Computed properties of FrRbS4 (C2/m)

This crystal was built from FrRbO4 (C2/m; itself a constructed crystal) by replacing O by S.

Method
Structure relaxed by PBEsol in our DFT code. Relaxed separately: the hybrid HSE06 (our DFT code).

Computing times, on virtual CPUs of a shared AMD EPYC server
Method | k-points | One run
PBEsol (our DFT code) | 9×9×5 | 62 s on 1 CPU
r2SCAN (our DFT code) | 9×9×5 | 57 s on 1 CPU
HSE06 (our DFT code) | 7×7×4 | 63 s on 4 CPUs
HSE06 (VASP) | 8×8×4 | not given
One run is the wall time to compute the 6-atom cell from scratch, at fixed geometry with those k-points, plus any analysis of its bands, orbitals and charges, which differs between methods. HSE06 (VASP) takes its exact exchange from every second k-point along each axis.

The cell's proportions changed by 58% as it relaxed. PBEsol: This metal's phonons change too much with the k-mesh or smearing to give. The formation energy's elemental references include the S8 molecule. HSE06 tends to make a metal's bands too wide and its moments too large, so a GGA is often nearer to measurement. The density of states is a broadened average over interpolated bands, and can be 20% or more from the value at the Fermi level itself.

Structure
The crystal is monoclinic (C2/m). Its primitive cell in POSCAR format:
FrRbS4
1.0
3.7336 -2.4052 -0.8841
3.7336 2.4052 -0.8841
-5.0104 0 10.952
S Rb Fr
4 1 1
Direct
0.1117 0.1117 0.745
0.8883 0.8883 0.255
0.3581 0.3581 0.7279
0.6419 0.6419 0.2721
0.5 0.5 0.5
0 0 0

Properties
Property | PBEsol | HSE06
Formation energy (eV/atom) | −0.605 | −0.534
Volume per atom (Å³) | 29.23 | 31.31
Bulk modulus (GPa) | n/a | 17
Density of states at E_F (states/eV per atom) | 0.61 | 0.30
Shear modulus (GPa) | n/a | 7
Debye temperature from elasticity (K) | n/a | 144

It has no band gap in PBEsol, and the states at the Fermi level are mainly S p. It has none in HSE06 either. The hybrid HSE12 in the program VASP has no result, as it failed a test of convergence. The machine-learned potential PET-MAD-S 1.6 has no result, as it relaxes the crystal to another structure.

Stability
At 0 K, PBEsol finds it unstable, with imaginary vibration at the zone centre (down to 32i cm⁻¹), though HSE06 finds no imaginary vibration at the zone centre. r2SCAN in our DFT code relaxes the crystal into a higher symmetry, or very nearly so.